Relaxed structures from a DFT study of these cases:
- an In vacancy near the interface of amorphous HfO2 on amorphous In3GaZn2O8
- an In vacancy with added H near the interface of amorphous HfO2 on amorphous In3GaZn2O8

They can include metastable forms and reference structures, such as a clean host or a free molecule. Learned potentials proposed many of the starting structures, and made any amorphous part.

A periodic cell (Ga10Hf40In29O160Zn20, charge +3), relaxed in HSE06:
259
Lattice="11 0 0 0 11 0 0 0 26.6804" pbc="T T T"
In 1.694 9.231 0.243
O 4.315 5.777 0.337
O 5.018 0.033 0.534
Ga 0.807 4.074 0.744
O 3.446 8.28 0.737
In 9.625 1.814 0.944
O 10.493 5.399 0.939
Zn 5.006 1.894 1.066
O 0.387 7.789 1.137
O 6.986 5.31 1.428
Zn 6.875 7.39 1.403
O 7.392 9.646 1.461
O 8.831 7.35 1.592
In 9.559 9.409 1.781
In 1.876 0.946 1.858
O 0.556 2.591 1.914
In 4.832 9.509 1.942
O 0.644 10.234 1.872
O 1.907 5.054 1.989
Zn 7.155 0.438 2.146
In 3.624 6.529 2.108
In 8.852 5.27 2.328
O 3.511 2.16 2.393
Zn 5.87 4.12 2.393
Ga 0.69 6.447 2.404
O 9.168 0.426 2.504
O 6.355 2.266 2.531
O 9.099 3.211 2.787
O 5.358 7.622 2.783
O 3.08 10.424 2.891
Zn 2.967 3.808 3.238
O 2.073 7.341 3.306
O 4.562 5.019 3.459
O 5.752 10.696 3.548
In 1.477 9.26 3.603
O 10.461 5.93 3.677
Zn 4.205 0.864 3.765
Zn 7.7 2.343 3.946
O 10.2 9.1 3.887
In 10.923 3.386 3.955
O 7.853 5.653 4.235
O 0.553 1.317 4.303
In 9.89 0.106 4.524
In 5.754 6.548 4.631
In 9.209 7.389 4.672
O 1.806 3.872 4.777
O 7.975 0.635 5.037
O 7.243 8.059 5.038
In 6.577 9.928 5.312
O 3.46 1.405 5.44
O 9.727 3.666 5.64
O 7.004 3.044 5.675
O 3.797 6.862 5.67
O 1.812 9.399 5.654
Ga 8.044 4.605 5.772
In 1.489 1.261 6.148
In 2.553 5.214 6.14
O 6.232 5.396 6.328
Ga 3.273 8.474 6.326
O 4.64 9.751 6.341
O 10.657 0.055 6.578
O 9.981 7.922 6.551
Zn 5.352 3.596 6.724
Ga 4.23 0.497 6.82
In 7.565 1.427 6.992
Zn 0.354 9.21 6.96
O 0.901 5.478 7.33
O 7.22 10.386 7.287
O 8.727 5.358 7.428
O 5.498 1.65 7.462
O 3.707 4.171 7.529
In 10.454 3.968 7.631
O 2.714 0.504 7.899
O 0.79 2.318 7.873
Ga 9.293 7.046 7.947
O 8.997 2.336 8.135
Zn 6.74 5.956 8.068
O 2.583 8.138 8.052
In 10.327 0.66 8.558
O 7.668 7.513 8.745
Zn 1.527 6.572 8.767
O 4.957 7.396 8.782
O 0.518 9.757 8.96
O 6.222 4.422 9.149
In 6.981 9.493 9.085
Zn 2.143 2.29 9.202
In 2.717 9.872 9.163
Zn 5.369 1.208 9.43
O 10.575 7.112 9.373
In 4.198 4.42 9.588
O 8.956 10.132 9.687
O 4.808 10.306 9.681
O 7.197 1.418 9.822
O 9.972 4.294 9.775
O 3.937 2.354 9.948
In 7.949 3.45 9.852
O 4.659 7.136 9.922
O 2.603 5.664 10.096
Ga 10.296 8.911 10.186
O 10.505 1.15 10.547
Ga 9.798 5.935 10.792
O 1.693 2.889 11.108
O 6.525 9.036 11.09
O 2.501 10.718 11.108
In 8.488 0.661 11.241
O 8.033 5.353 11.278
O 9.199 7.755 11.351
In 10.674 3.035 11.645
Ga 5.093 10.095 11.641
In 7.151 7.163 11.676
O 8.592 2.74 11.793
Zn 0.758 0.329 11.897
O 0.095 9.448 11.877
O 3.11 9.624 11.864
In 3.689 2.043 12.049
O 4.057 4.151 12.012
In 2.065 4.894 11.982
O 10.942 5.299 12.107
O 5.453 0.872 12.227
O 5.338 6.817 12.616
Zn 8.098 4.204 12.987
In 1.475 8.353 12.98
O 8.167 10.63 12.971
O 10.845 1.453 13.154
Ga 4.974 5.159 13.245
In 9.291 8.867 13.177
O 2.232 6.482 13.413
O 2.651 1.044 13.522
O 5.211 9.818 13.615
O 6.37 4.088 13.719
O 1.239 3.881 13.818
O 7.736 7.643 13.856
O 10.732 7.604 13.96
Zn 5.833 8.02 14.107
Hf 6.382 0.408 14.255
O 9.337 4.621 14.372
Hf 0.134 5.628 14.377
Zn 3.409 10.423 14.39
Hf 1.226 2.051 14.69
Zn 9.839 0.728 14.797
O 2.361 8.76 14.783
O 5.239 1.917 15.043
O 4.331 5.29 14.986
O 0.534 10.886 15.325
O 8.091 0.422 15.371
Zn 8.33 6.745 15.509
Hf 3.151 6.944 15.473
O 10.492 2.436 15.664
Hf 5.875 3.901 15.735
O 4.912 7.949 15.748
O 1.538 5.799 15.932
O 5.831 10.742 16.127
O 2.487 2.44 16.208
O 10.059 5.989 16.213
O 7.547 2.808 16.304
O 7.008 5.464 16.313
O 3.109 10.789 16.303
Hf 9.304 3.913 16.415
Hf 1.392 9.733 16.713
Hf 4.363 1.255 16.853
O 7.681 7.978 16.973
Hf 5.836 8.958 17.25
Hf 7.82 0.952 17.327
O 4.748 3.383 17.295
O 2.502 7.815 17.311
O 10.826 8.308 17.38
O 0.115 4.12 17.608
O 9.496 10.709 17.642
Hf 0.642 6.425 17.704
Hf 1.988 3.332 17.917
O 8.642 4.671 18.178
O 5.971 1.28 18.296
O 9.237 2.091 18.253
Hf 7.098 6.033 18.317
Hf 9.058 8.829 18.324
O 5.348 7.407 18.448
O 4.507 9.912 18.532
O 7.241 10.043 18.509
O 1.302 10.691 18.473
O 3.376 1.925 18.662
O 2.178 5.171 18.737
O 0.897 2.139 19.121
Hf 10.488 0.575 19.244
O 5.998 4.821 19.288
Hf 5.258 3.016 19.446
Hf 10.035 3.691 19.449
Hf 3.637 8.156 19.43
O 10.678 5.887 19.51
O 8.353 7.208 19.458
O 1.507 7.722 19.754
O 10.028 9.509 19.976
Hf 5.903 10.715 20.048
Hf 2.509 0.693 20.083
O 6.828 2.445 20.506
O 4.517 1.044 20.715
O 9.83 1.954 20.704
O 8.687 4.524 20.713
Hf 1.526 5.787 20.661
O 3.629 6.567 20.668
O 2.717 9.722 20.74
O 5.073 9.046 20.917
O 0.647 0.198 20.997
O 0.472 4.003 21.032
O 4.321 3.701 21.149
Hf 9.285 6.361 21.14
Hf 0.707 9.086 21.196
O 7.336 10.655 21.38
O 2.304 1.943 21.704
O 0.096 6.987 21.882
Hf 7.48 3.496 22.002
Hf 0.323 2.154 22.076
O 8.025 7.619 22.09
Hf 4.391 5.497 22.246
O 6.405 5.215 22.395
O 2.251 5.641 22.547
Hf 3.892 9.147 22.608
Hf 4.149 2.16 22.655
Hf 8.202 9.53 22.666
O 1.953 8.566 22.823
O 10.213 9.415 22.79
O 4.198 0.044 23.12
O 8.85 5.369 23.072
O 6.188 2.363 23.26
O 8.876 2.624 23.284
O 4.786 7.381 23.281
O 4.026 4.05 23.639
O 0.589 0.683 23.713
O 0.414 3.258 23.812
Hf 7.255 6.588 23.799
Hf 1.333 6.87 23.827
O 7.276 8.643 24.267
O 8.601 10.912 24.265
Hf 9.702 4.218 24.548
O 3.199 1.835 24.564
Hf 7.52 1.707 24.677
Hf 10.504 10.26 24.683
O 6.125 0.195 24.947
O 10.922 5.914 24.92
O 3.726 9.207 24.853
O 5.742 5.813 25.002
O 2.791 6.307 25.053
Hf 1.155 1.918 25.243
O 0.568 8.507 25.24
Hf 4.115 0.123 25.255
O 8.031 3.502 25.497
O 8.405 6.246 25.49
Hf 3.827 4.345 25.605
Hf 4.471 7.392 25.585
Hf 7.284 9.878 26.053
O 10.829 0.591 26.185
O 10.58 3.137 26.206
O 9.289 9.152 26.226
O 2.153 3.504 26.298
Zn 6.754 4.697 26.292
O 5.26 3.211 26.405
Hf 10.015 7.115 26.364
O 2.354 0.282 26.488
O 6.013 8.311 26.556
O 7.918 0.959 26.664

A periodic cell (Ga10Hf40In29O160Zn20, charge -2, net moment 1 μB), relaxed in HSE06:
259
Lattice="11 0 0 0 11 0 0 0 26.6804" pbc="T T T"
O 4.335 5.776 0.311
In 1.712 9.238 0.253
O 5.041 0.031 0.514
O 3.471 8.285 0.698
Ga 0.822 4.072 0.751
O 10.499 5.396 0.923
In 9.631 1.822 0.966
Zn 5.088 1.884 1.11
O 0.391 7.79 1.112
O 7.027 5.298 1.419
Zn 6.889 7.38 1.405
O 8.839 7.355 1.547
O 7.416 9.684 1.463
In 9.585 9.403 1.798
In 1.909 0.948 1.903
O 0.593 2.577 1.902
In 4.853 9.519 1.941
O 0.679 10.229 1.865
O 1.925 5.061 1.961
In 3.649 6.518 2.09
Zn 7.219 0.408 2.346
O 3.563 2.157 2.417
In 8.886 5.274 2.361
Ga 0.716 6.457 2.393
O 9.226 0.418 2.505
O 6.457 2.28 2.535
Zn 5.956 4.123 2.464
O 5.368 7.623 2.733
O 9.163 3.209 2.77
O 3.102 10.412 2.879
O 2.106 7.374 3.219
Zn 3.016 3.812 3.283
O 4.595 5.029 3.411
O 5.755 10.697 3.544
In 1.491 9.264 3.639
O 10.469 5.998 3.655
Zn 4.193 0.835 3.838
O 10.215 9.107 3.867
Zn 7.778 2.431 4.03
In 10.982 3.336 4.02
O 7.851 5.612 4.225
O 0.635 1.29 4.334
In 9.93 0.112 4.578
In 5.736 6.578 4.647
O 1.826 3.99 4.748
In 9.22 7.388 4.703
O 7.258 8.093 4.84
O 7.99 0.66 4.991
In 6.609 9.925 5.335
O 3.447 1.339 5.481
O 9.714 3.651 5.612
O 3.792 6.867 5.598
O 7.009 3.06 5.729
O 1.783 9.273 5.652
Ga 8 4.651 5.857
O 4.683 9.67 6.222
In 1.517 1.175 6.3
In 2.577 5.24 6.258
O 6.259 5.499 6.332
Ga 3.284 8.439 6.406
O 10.658 0.059 6.568
O 9.869 7.991 6.553
Ga 4.191 0.348 6.867
Zn 5.438 3.543 6.939
In 7.552 1.398 7.047
Zn 0.357 9.166 7.004
O 7.325 10.339 7.24
O 5.479 1.502 7.429
O 8.781 5.373 7.388
O 0.916 5.553 7.375
O 3.763 4.197 7.541
In 10.483 4.025 7.63
O 2.663 0.139 7.809
O 0.863 2.387 7.918
Ga 9.124 7.098 7.945
O 9.052 2.286 8.097
Zn 6.331 6.093 8.133
O 2.669 8.064 8.079
In 10.348 0.608 8.608
O 7.512 7.604 8.696
O 6.342 4.018 8.764
O 0.455 9.787 8.877
Zn 1.525 6.642 9.01
In 6.993 9.661 9.154
Zn 2.047 2.995 9.327
O 10.383 7.017 9.283
Zn 5.266 1.236 9.437
In 2.596 9.678 9.444
O 7.175 1.166 9.699
In 4.39 4.566 9.656
O 5.26 6.415 9.701
O 9.027 10.06 9.736
O 4.796 10.287 9.677
In 7.989 3.359 9.767
O 9.989 4.236 9.778
O 3.922 2.493 9.899
O 2.331 5.075 9.913
Ga 10.51 8.78 10.258
O 10.416 1.226 10.55
O 1.399 8.023 10.593
Ga 9.73 5.929 10.772
O 2.429 0.164 10.968
In 6.786 7.038 10.99
O 7.948 5.29 11.148
In 8.48 0.582 11.219
O 6.559 9.098 11.171
O 1.622 2.859 11.291
O 9.115 7.678 11.312
In 10.576 3.06 11.645
Ga 5.037 10.077 11.636
Zn 0.726 0.388 11.841
O 8.472 2.709 11.759
In 3.564 1.942 11.926
O 4.055 4.146 12.044
In 2.054 4.872 11.989
O 10.868 9.644 12.033
O 10.866 5.234 12.12
O 5.405 0.867 12.239
O 3.284 9.553 12.154
O 5.543 6.764 12.675
In 1.513 8.306 12.673
Zn 8.054 4.28 12.901
O 8.112 10.732 13.017
In 9.2 8.8 13.066
O 10.833 1.516 13.172
Ga 4.998 5.143 13.236
O 2.288 6.453 13.413
O 2.687 1.123 13.627
O 5.313 9.841 13.743
O 6.387 4.056 13.761
O 10.78 7.542 13.816
O 1.247 3.937 13.902
Zn 5.953 8.024 14.053
Hf 6.41 0.415 14.19
Zn 3.358 10.339 14.177
Hf 0.119 5.662 14.341
O 7.835 7.955 14.27
O 9.263 4.686 14.374
Zn 9.818 0.75 14.702
Hf 1.225 2.091 14.663
O 2.233 8.737 14.761
O 4.352 5.292 14.995
O 5.256 1.933 15.102
O 8.111 0.466 15.39
Hf 3.137 6.961 15.373
O 0.515 10.979 15.397
Zn 8.387 6.748 15.567
O 10.453 2.477 15.665
Hf 5.857 3.906 15.733
O 4.904 7.959 15.718
O 1.553 5.842 15.947
O 2.475 2.412 16.241
O 10.086 5.988 16.243
O 3.166 10.741 16.245
O 5.925 10.798 16.229
O 7.019 5.457 16.347
O 7.534 2.831 16.375
Hf 9.291 3.925 16.38
Hf 1.435 9.757 16.605
Hf 4.368 1.233 16.818
O 7.646 7.927 17.108
Hf 5.826 8.949 17.198
Hf 7.793 0.933 17.301
O 4.717 3.405 17.328
O 2.534 7.811 17.356
O 10.822 8.308 17.392
O 0.134 4.119 17.626
Hf 0.663 6.445 17.683
O 9.479 10.69 17.662
Hf 2.009 3.333 17.913
O 8.655 4.669 18.202
O 5.958 1.29 18.335
O 9.25 2.064 18.283
Hf 7.106 6.035 18.32
Hf 9.058 8.821 18.336
O 5.325 7.405 18.45
O 4.501 9.901 18.541
O 7.241 10.033 18.547
O 1.321 10.685 18.464
O 3.379 1.924 18.678
O 2.196 5.174 18.765
O 0.908 2.139 19.133
Hf 10.504 0.564 19.214
O 5.998 4.828 19.317
Hf 3.603 8.142 19.335
Hf 5.251 3.016 19.419
Hf 10.043 3.67 19.423
O 10.69 5.878 19.53
O 8.367 7.189 19.502
O 1.48 7.716 19.768
O 10.024 9.5 20.005
Hf 5.918 10.713 20.031
Hf 2.514 0.672 20.053
O 6.821 2.459 20.522
Hf 1.527 5.78 20.65
O 4.522 1.045 20.723
O 9.847 1.931 20.715
O 8.718 4.5 20.735
O 3.622 6.599 20.673
O 2.733 9.703 20.731
O 5.115 9.065 20.937
O 0.665 0.187 20.995
O 0.484 3.994 21.046
O 4.305 3.706 21.142
Hf 9.306 6.343 21.131
Hf 0.718 9.083 21.186
O 7.343 10.678 21.398
O 2.315 1.93 21.698
O 0.101 6.982 21.908
Hf 7.481 3.503 21.998
Hf 0.338 2.148 22.057
O 8.052 7.617 22.101
Hf 4.392 5.502 22.213
O 6.408 5.227 22.384
O 2.261 5.637 22.547
Hf 4.154 2.155 22.63
Hf 3.916 9.147 22.57
Hf 8.216 9.533 22.656
O 1.969 8.566 22.82
O 10.229 9.414 22.799
O 4.201 0.044 23.114
O 8.847 5.363 23.082
O 6.189 2.372 23.265
O 8.882 2.624 23.283
O 4.803 7.378 23.279
O 4.039 4.058 23.628
O 0.606 0.68 23.718
O 0.416 3.248 23.812
Hf 7.262 6.599 23.793
Hf 1.343 6.878 23.814
O 8.618 10.92 24.247
O 7.282 8.659 24.26
Hf 9.715 4.217 24.545
O 3.206 1.839 24.551
Hf 7.536 1.712 24.668
Hf 10.512 10.26 24.683
O 3.753 9.215 24.841
O 6.138 0.202 24.932
O 10.931 5.917 24.91
O 5.76 5.808 24.998
O 2.806 6.318 25.042
Hf 4.127 0.13 25.248
Hf 1.164 1.913 25.25
O 0.585 8.517 25.235
O 8.035 3.517 25.484
O 8.409 6.266 25.477
Hf 3.847 4.34 25.592
Hf 4.488 7.401 25.573
Hf 7.295 9.908 26.071
O 10.842 0.589 26.184
O 10.587 3.132 26.207
O 9.297 9.163 26.215
O 2.156 3.522 26.272
Zn 6.749 4.687 26.3
O 5.262 3.186 26.395
Hf 10.017 7.12 26.361
O 2.373 0.296 26.486
O 6.042 8.313 26.549
O 7.956 0.973 26.62

A periodic cell (Ga10HHf40In29O160Zn20, charge -2), relaxed in r2SCAN:
260
Lattice="11 0 0 0 11 0 0 0 26.6804" pbc="T T T"
O 4.345 5.737 0.316
In 1.722 9.25 0.257
O 5.073 10.998 0.492
Ga 0.828 4.083 0.741
O 3.472 8.257 0.709
O 10.496 5.392 0.9
In 9.607 1.833 0.957
Zn 5.094 1.857 1.095
O 0.396 7.784 1.116
O 7.007 5.281 1.422
Zn 6.892 7.364 1.409
O 7.397 9.674 1.481
O 8.837 7.338 1.552
In 9.594 9.385 1.79
O 0.583 2.608 1.905
In 4.87 9.502 1.948
O 0.685 10.219 1.874
In 1.876 0.956 1.99
O 1.937 5.06 1.96
In 3.654 6.499 2.101
In 8.886 5.261 2.345
Zn 7.226 0.393 2.383
O 3.582 2.145 2.418
Ga 0.729 6.456 2.401
O 9.232 0.401 2.485
O 6.449 2.259 2.517
Zn 5.949 4.1 2.481
O 9.144 3.19 2.745
O 5.382 7.599 2.738
O 3.122 10.4 2.894
Zn 3.037 3.791 3.287
O 2.111 7.355 3.266
O 4.603 5.014 3.44
O 5.759 10.685 3.562
O 10.498 5.936 3.655
In 1.507 9.26 3.672
Zn 4.213 0.827 3.855
O 10.241 9.074 3.862
Zn 7.779 2.447 4.002
In 10.998 3.345 3.998
O 7.881 5.604 4.223
O 0.696 1.239 4.251
In 9.935 0.103 4.54
O 1.851 3.962 4.747
In 5.76 6.581 4.658
In 9.237 7.362 4.697
O 7.28 8.103 4.824
O 7.99 0.677 4.944
In 6.629 9.931 5.358
O 3.474 1.305 5.506
O 9.753 3.598 5.615
O 3.814 6.914 5.612
O 7.024 3.081 5.689
O 1.832 9.367 5.703
Ga 8.059 4.641 5.862
In 2.584 5.263 6.227
In 1.526 1.087 6.26
O 6.321 5.519 6.341
O 4.727 9.689 6.325
O 10.641 0.019 6.519
O 9.899 7.963 6.55
Ga 3.317 8.469 6.459
Ga 4.232 0.38 6.94
Zn 5.482 3.567 6.919
In 7.604 1.428 7
Zn 0.366 9.139 7.02
O 7.444 10.354 7.226
O 5.542 1.535 7.428
O 8.841 5.323 7.403
O 0.929 5.56 7.368
O 3.809 4.233 7.472
In 10.576 3.971 7.678
O 2.713 0.248 7.932
O 0.859 2.235 7.934
Ga 9.138 7.059 7.935
O 9.079 2.321 8.085
Zn 6.306 6.072 8.149
O 2.658 8.102 8.12
In 10.31 0.584 8.575
O 7.529 7.584 8.691
O 6.325 4.023 8.76
O 0.463 9.79 8.86
Zn 1.472 6.685 8.994
In 7.026 9.655 9.127
O 10.399 7.017 9.274
Zn 2.153 1.881 9.386
Zn 5.389 1.317 9.46
In 4.242 4.564 9.574
In 2.616 9.637 9.574
O 4.945 10.352 9.632
O 7.266 1.208 9.71
O 5.245 6.408 9.7
O 9.04 10.061 9.748
In 7.989 3.381 9.767
O 10.005 4.253 9.796
O 3.977 2.476 9.895
O 2.427 5.438 10.061
Ga 10.484 8.803 10.265
O 10.445 1.227 10.527
O 1.278 8.099 10.674
O 2.375 0.342 10.784
Ga 9.749 5.939 10.781
In 6.783 7.022 10.971
O 7.955 5.295 11.168
O 6.669 9.094 11.203
In 8.537 0.598 11.253
O 1.658 2.891 11.262
O 9.14 7.684 11.316
In 10.616 3.067 11.603
Ga 5.154 10.102 11.573
H 3.974 8.075 11.731
O 3.601 8.979 11.701
Zn 0.774 0.389 11.837
O 8.499 2.722 11.781
In 3.556 1.947 11.949
In 2.05 4.88 11.984
O 4.037 4.097 12.103
O 10.8 9.715 12.112
O 5.414 0.875 12.234
O 10.852 5.255 12.16
O 5.397 6.817 12.62
In 1.374 8.308 12.744
Zn 8.077 4.271 12.905
O 8.059 10.752 13.046
In 9.119 8.809 13.074
O 10.808 1.5 13.161
Ga 4.984 5.156 13.219
O 2.222 6.46 13.458
O 2.626 0.997 13.603
O 5.208 9.863 13.711
O 6.4 4.12 13.77
O 1.226 3.91 13.925
O 10.692 7.544 13.895
Zn 5.87 8.039 14.032
Hf 6.368 0.421 14.203
O 7.741 7.886 14.227
O 9.248 4.67 14.401
Hf 0.099 5.645 14.356
Zn 3.381 10.362 14.355
Zn 9.772 0.718 14.663
Hf 1.18 2.061 14.656
O 2.239 8.776 14.7
O 4.332 5.315 14.993
O 5.218 1.952 15.082
O 8.08 0.444 15.411
Hf 3.108 6.953 15.361
O 0.461 10.949 15.406
Zn 8.369 6.743 15.557
O 10.424 2.44 15.673
Hf 5.835 3.928 15.729
O 4.86 7.988 15.71
O 1.539 5.826 15.967
O 2.457 2.398 16.224
O 5.856 10.788 16.201
O 10.056 5.987 16.268
O 3.115 10.744 16.318
O 7.505 2.833 16.369
Hf 9.275 3.908 16.386
O 6.984 5.474 16.354
Hf 1.364 9.752 16.645
Hf 4.343 1.248 16.824
O 7.63 7.94 17.09
Hf 5.806 8.948 17.199
Hf 7.784 0.943 17.315
O 4.68 3.428 17.327
O 2.499 7.832 17.34
O 10.796 8.312 17.393
O 0.115 4.11 17.622
Hf 0.638 6.444 17.693
O 9.477 10.695 17.666
Hf 1.997 3.334 17.899
O 8.626 4.66 18.206
O 5.934 1.3 18.316
O 9.224 2.072 18.288
Hf 7.088 6.035 18.324
Hf 9.032 8.826 18.338
O 5.294 7.398 18.438
O 7.226 10.05 18.538
O 1.288 10.673 18.483
O 4.489 9.903 18.551
O 3.355 1.918 18.675
O 2.185 5.172 18.767
O 0.887 2.139 19.128
Hf 10.478 0.566 19.233
O 5.976 4.84 19.336
Hf 3.572 8.148 19.319
Hf 5.229 3.026 19.416
Hf 10.03 3.675 19.428
O 10.669 5.869 19.528
O 8.348 7.193 19.498
O 1.451 7.714 19.753
O 9.996 9.494 20.016
Hf 5.91 10.725 20.04
Hf 2.499 0.673 20.064
O 6.809 2.454 20.503
O 4.509 1.052 20.724
O 9.819 1.936 20.725
O 8.702 4.506 20.735
Hf 1.514 5.775 20.654
O 3.609 6.62 20.673
O 2.724 9.699 20.725
O 0.645 0.184 21.01
O 5.126 9.077 20.95
O 4.274 3.709 21.129
O 0.47 3.993 21.055
Hf 9.288 6.35 21.14
Hf 0.701 9.079 21.191
O 7.351 10.703 21.393
O 2.295 1.932 21.703
O 0.088 6.981 21.906
Hf 7.475 3.49 21.989
Hf 0.316 2.145 22.076
O 8.025 7.623 22.093
Hf 4.391 5.504 22.2
O 6.404 5.215 22.377
O 2.256 5.635 22.547
Hf 4.138 2.158 22.631
Hf 3.911 9.139 22.571
Hf 8.203 9.54 22.657
O 1.959 8.565 22.82
O 10.218 9.406 22.802
O 4.176 0.04 23.108
O 8.846 5.373 23.088
O 6.176 2.367 23.25
O 8.887 2.619 23.275
O 4.801 7.369 23.282
O 4.034 4.063 23.617
O 0.604 0.672 23.729
O 0.426 3.249 23.817
Hf 7.251 6.601 23.799
Hf 1.342 6.874 23.823
O 8.613 10.931 24.242
O 7.264 8.664 24.262
O 3.206 1.85 24.549
Hf 9.718 4.207 24.538
Hf 7.52 1.71 24.669
Hf 10.498 10.254 24.692
O 6.126 0.195 24.904
O 10.924 5.909 24.904
O 3.745 9.205 24.854
O 5.756 5.787 24.995
O 2.795 6.309 25.054
Hf 4.119 0.128 25.247
O 0.575 8.508 25.238
Hf 1.166 1.895 25.271
O 8.039 3.515 25.489
O 8.393 6.28 25.487
Hf 3.86 4.308 25.588
Hf 4.482 7.381 25.581
Hf 7.265 9.91 26.084
O 10.834 0.573 26.201
O 10.591 3.124 26.199
O 9.274 9.16 26.216
O 5.285 3.13 26.349
O 2.163 3.514 26.274
Zn 6.745 4.677 26.304
Hf 10.018 7.117 26.352
O 2.381 0.315 26.497
O 7.93 0.967 26.617
O 6.041 8.287 26.555
